Relaxed structures: P63/mmc Zr(0001) on P21/c LaTaO4(100)

10 cells of Zr(0001) on 2 of LaTaO4(100), with [1-100] along [010]; the film is strained by −0.8% and −3.6% in the plane and +1.4% along its normal. The learned potential PET-MAD placed the film on the substrate, for up to three pairs of terminations. DFT then relaxed up to 6 Å on each side of the interface, with the rest of the substrate held and the rest of the film rigid, and the same atoms of each slab alone.

The strained slab of P63/mmc Zr(0001) alone (Zr50), relaxed in r2SCAN+rVV10:
50
Lattice="5.5612 0 0 0 15.5979 0 0 0 24" pbc="T T F"
Zr 3.623 1.203 6.886
Zr 0.843 2.763 6.886
Zr 3.623 4.323 6.886
Zr 0.843 5.883 6.886
Zr 3.623 7.442 6.886
Zr 0.843 9.002 6.886
Zr 3.623 10.562 6.886
Zr 0.843 12.122 6.886
Zr 3.623 13.681 6.886
Zr 0.843 15.241 6.886
Zr 1.838 1.201 9.334
Zr 4.618 2.761 9.334
Zr 1.838 4.321 9.334
Zr 4.618 5.881 9.334
Zr 1.838 7.44 9.334
Zr 4.618 9 9.334
Zr 1.838 10.56 9.334
Zr 4.618 12.12 9.334
Zr 1.838 13.68 9.334
Zr 4.618 15.239 9.334
Zr 3.594 1.201 11.998
Zr 0.814 2.761 11.998
Zr 3.594 4.321 11.998
Zr 0.814 5.88 11.998
Zr 3.594 7.44 11.998
Zr 0.814 9 11.998
Zr 3.594 10.56 11.998
Zr 0.814 12.12 11.998
Zr 3.594 13.679 11.998
Zr 0.814 15.239 11.998
Zr 1.8 1.2 14.631
Zr 4.58 2.759 14.631
Zr 1.8 4.319 14.631
Zr 4.58 5.879 14.631
Zr 1.8 7.439 14.631
Zr 4.58 8.998 14.631
Zr 1.8 10.558 14.631
Zr 4.58 12.118 14.631
Zr 1.8 13.678 14.631
Zr 4.58 15.238 14.631
Zr 3.589 1.196 17.085
Zr 0.808 2.755 17.085
Zr 3.589 4.315 17.085
Zr 0.808 5.875 17.085
Zr 3.589 7.435 17.085
Zr 0.808 8.995 17.085
Zr 3.589 10.554 17.085
Zr 0.808 12.114 17.085
Zr 3.589 13.674 17.085
Zr 0.808 15.234 17.085
